Relaxed surfaces of Pd3Te8 (R-3)

Miller indices refer to the conventional cell with roughly a = 9.5 Å, c = 10.8 Å. A slab's termination, or an adsorbate's site, needn't be the most stable one. Unless it was free, the lattice is the bulk crystal's, which may come from another functional.

A (10-11) slab (6 Pd and 16 Te atoms), relaxed in RPBE with the first 11 atoms held:
22
Lattice="6.6539 0 0 -0.3291 6.6458 0 0 0 26.1956" pbc="T T F"
Te 3.252 5.156 10.535
Te 0.348 3.781 10.828
Pd 5.831 6.127 11.477
Te 4.989 1.827 12.126
Te 2.086 0.452 12.419
Te 1.578 3.334 13.777
Te 4.883 5.131 13.928
Pd 5.831 2.631 14.795
Pd 2.34 5.954 14.795
Te 0.125 0.132 15.662
Te 3.43 1.929 15.814
Te 1.87 3.769 6.977
Te 5.142 5.36 7.1
Pd 6.181 2.976 8.008
Pd 2.672 6.163 8.012
Te 3.692 2.113 8.516
Te 0.455 0.439 8.629
Te 2.921 4.945 17.338
Te 6.425 3.306 17.54
Pd 5.411 5.766 18.017
Te 4.619 1.443 18.712
Te 1.183 6.214 19.191

A (10-11) slab (6 Pd and 16 Te atoms), relaxed in RPBE with the first 15 atoms held:
22
Lattice="6.6539 0 0 -0.3291 6.6458 0 0 0 26.1956" pbc="T T F"
Te 1.183 6.214 5.755
Te 4.619 1.443 6.234
Pd 5.411 5.766 6.929
Te 6.425 3.306 7.405
Te 2.921 4.945 7.608
Te 3.43 1.929 9.132
Te 0.125 0.132 9.283
Pd 5.831 2.631 10.15
Pd 2.34 5.954 10.15
Te 4.883 5.131 11.018
Te 1.578 3.334 11.169
Te 2.086 0.452 12.527
Te 4.989 1.827 12.82
Pd 5.831 6.127 13.469
Te 0.348 3.781 14.118
Te 3.278 5.288 14.254
Te 0.465 0.452 16.304
Te 3.699 2.131 16.396
Pd 6.189 2.997 16.906
Pd 2.68 6.184 16.882
Te 5.134 5.37 17.811
Te 1.887 3.804 17.915

A (10-11) slab with H added as an adsorbate (1 H, 6 Pd and 16 Te atoms), relaxed in RPBE with the first 15 atoms held:
23
Lattice="6.6539 0 0 -0.3291 6.6458 0 0 0 26.1956" pbc="T T F"
Te 1.87 3.769 5.727
Te 5.142 5.36 5.85
Pd 6.181 2.976 6.758
Pd 2.672 6.163 6.762
Te 3.692 2.113 7.266
Te 0.455 0.439 7.379
Te 3.252 5.156 9.285
Te 0.348 3.781 9.578
Pd 5.831 6.127 10.227
Te 4.989 1.827 10.876
Te 2.086 0.452 11.169
Te 1.578 3.334 12.527
Te 4.883 5.131 12.678
Pd 5.831 2.631 13.545
Pd 2.34 5.954 13.545
Te 0.183 0.124 14.34
Te 3.389 2.03 14.581
Te 2.989 4.802 15.928
Te 6.434 3.259 16.295
Pd 5.4 5.707 16.741
Te 4.582 1.37 17.416
Te 0.89 6.199 18.32
H 1.005 1.215 18.522

A (10-11) slab with H added as an adsorbate (1 H, 6 Pd and 16 Te atoms), relaxed in RPBE with the first 15 atoms held:
23
Lattice="6.6539 0 0 -0.3291 6.6458 0 0 0 26.1956" pbc="T T F"
Te 1.87 3.769 5.727
Te 5.142 5.36 5.85
Pd 6.181 2.976 6.758
Pd 2.672 6.163 6.762
Te 3.692 2.113 7.266
Te 0.455 0.439 7.379
Te 3.252 5.156 9.285
Te 0.348 3.781 9.578
Pd 5.831 6.127 10.227
Te 4.989 1.827 10.876
Te 2.086 0.452 11.169
Te 1.578 3.334 12.527
Te 4.883 5.131 12.678
Pd 5.831 2.631 13.545
Pd 2.34 5.954 13.545
Te 0.144 0.122 14.364
Te 3.439 1.894 14.536
H 6.299 3.108 15.146
Te 2.916 5.028 16.118
Pd 5.383 5.91 16.854
Te -0.158 3.47 17.076
Te 4.468 1.552 17.468
Te 1.188 6.491 17.874

A (10-11) slab (6 Pd and 16 Te atoms), relaxed in RPBE with the first 15 atoms held:
22
Lattice="6.6539 0 0 -0.3291 6.6458 0 0 0 26.1956" pbc="T T F"
Te 1.87 3.769 5.727
Te 5.142 5.36 5.85
Pd 6.181 2.976 6.758
Pd 2.672 6.163 6.762
Te 3.692 2.113 7.266
Te 0.455 0.439 7.379
Te 3.252 5.156 9.285
Te 0.348 3.781 9.578
Pd 5.831 6.127 10.227
Te 4.989 1.827 10.876
Te 2.086 0.452 11.169
Te 1.578 3.334 12.527
Te 4.883 5.131 12.678
Pd 5.831 2.631 13.545
Pd 2.34 5.954 13.545
Te 0.173 0.133 14.324
Te 3.402 1.85 14.52
Te 2.948 4.93 16.078
Te 6.431 3.295 16.252
Pd 5.443 5.765 16.717
Te 4.649 1.429 17.435
Te 1.204 6.199 17.908
